Relaxed structures: In0.3125Ga0.6875As/Al0.625Ga0.375As0.4375Sb0.5625 on In0.375Al0.625As(001)

Each layer is strained to the substrate's lattice, and an alloy is one quasirandom cell.

Bulk Al0.625Ga0.375As0.4375Sb0.5625, strained in its (001) plane (10 Al, 7 As, 6 Ga and 9 Sb atoms), relaxed in r2SCAN+rVV10:
32
Lattice="8.235 0 0 0 8.235 0 0 0 12.0516" pbc="T T T"
Al 4.004 4.12 0.642
Ga 4.035 0.001 0.673
Al 0.125 4.235 0.748
Al 0.114 8.121 0.767
As 2.102 4.156 2.204
Sb 6.147 4.158 2.2
As 2.103 8.2 2.202
Sb 6.149 8.195 2.198
Al 2.074 2.057 3.536
Al 6.18 2.044 3.745
Al 2.167 6.181 3.657
Al 6.042 6.193 3.868
Sb 0.072 2.025 5.247
Sb 0.046 6.2 5.249
Sb 4.062 2.044 5.256
As 4.042 6.2 5.262
Ga 4.089 4.222 6.705
Al 0.007 4.11 6.808
Ga 4.015 8.14 6.789
Ga 0.113 8.23 6.894
Sb 2.093 4.143 8.347
Sb 6.125 4.155 8.346
As 2.099 8.193 8.337
Sb 6.147 8.2 8.334
Ga 2.157 1.958 9.761
Ga 6.051 2.052 9.888
Al 2.073 6.274 9.875
Al 6.171 6.185 10.018
Sb 0.037 2.046 11.31
As 4.052 2.039 11.318
As 0.059 6.193 11.315
As 4.067 6.196 11.327

A superlattice of the two layers (17 Al, 34 As, 22 Ga, 9 In and 14 Sb atoms), relaxed in r2SCAN:
96
Lattice="8.235 0 0 0 8.235 0 0 0 35.349" pbc="T T T"
Ga 4.051 4.202 0.746
In 4.06 8.147 0.719
In 0.05 4.146 0.804
In 0.056 8.204 0.793
As 6.063 4.229 2.166
As 6.156 8.133 2.248
As 2.159 4.136 2.338
As 2.081 8.23 2.414
Ga 2.096 2.077 3.739
In 6.141 2.082 3.666
Ga 2.073 6.168 3.746
Ga 6.156 6.162 3.665
As 0.074 2.068 5.143
As 4.146 6.176 5.091
As 8.203 6.159 5.063
As 4.043 2.061 5.206
Ga 8.228 4.14 6.481
Ga 4.124 4.153 6.498
Ga 4.123 8.2 6.5
Ga 8.227 8.205 6.484
As 2.056 4.218 7.816
As 2.067 8.136 7.838
As 6.163 0.004 7.897
As 6.177 4.116 7.874
In 2.078 2.073 9.296
Ga 6.159 2.076 9.282
Ga 2.07 6.163 9.271
Ga 6.161 6.162 9.265
As 0.003 6.176 10.586
As 8.129 2.055 10.706
As 4.111 6.094 10.672
As 4.224 2.156 10.79
Ga 4.132 4.162 12.209
In 8.223 4.157 12.218
In 4.135 8.206 12.222
In 8.225 8.192 12.224
As 2.155 4.118 13.688
As 6.081 4.234 13.704
As 2.063 0.008 13.791
As 6.18 8.13 13.81
Ga 2.077 2.086 15.117
Ga 2.087 6.155 15.097
In 6.176 2.091 15.205
Ga 6.156 6.155 15.215
As 0.056 6.143 16.514
As 0.146 2.087 16.632
As 3.986 2.071 16.629
As 4.07 6.167 16.558
Al 0.139 8.193 17.905
Ga 4.003 8.221 17.932
Al 4.003 4.134 17.965
Al 0.129 4.157 17.977
As 2.066 8.195 19.429
Sb 6.178 8.206 19.366
Sb 6.173 4.142 19.45
As 2.076 4.16 19.466
Al 2.071 2.05 20.759
Al 2.135 6.188 20.884
Al 6.184 2.019 20.963
Al 6.065 6.214 21.055
As 4.051 6.208 22.437
Sb 0.072 2.019 22.461
Sb 4.065 2.035 22.462
Sb 0.034 6.206 22.475
Ga 4.095 4.23 23.887
Al 0.003 4.106 24.008
Ga 4.018 8.131 23.982
Ga 0.112 8.233 24.103
Sb 2.096 4.144 25.531
Sb 6.124 4.157 25.537
As 2.103 8.186 25.52
Sb 6.147 8.2 25.523
Ga 2.157 1.949 26.933
Ga 6.054 2.05 27.067
Al 2.073 6.276 27.055
Al 6.178 6.19 27.198
Sb 0.039 2.032 28.485
As 4.052 2.03 28.475
As 0.063 6.213 28.496
As 4.071 6.203 28.485
Al 4.003 4.116 29.816
Ga 4.049 0.002 29.886
Al 0.135 4.235 29.937
Al 0.108 8.125 30.026
Sb 6.143 4.157 31.343
As 2.115 4.147 31.373
As 2.132 8.201 31.423
Sb 6.126 8.189 31.457
Al 2.096 2.075 32.732
Al 2.199 6.152 32.833
Al 6.158 2.096 32.935
Al 5.997 6.127 33.066
Sb 0.048 6.169 34.319
Sb 0.067 2.061 34.375
Sb 4.064 2.155 34.475
As 4.02 6.07 34.488
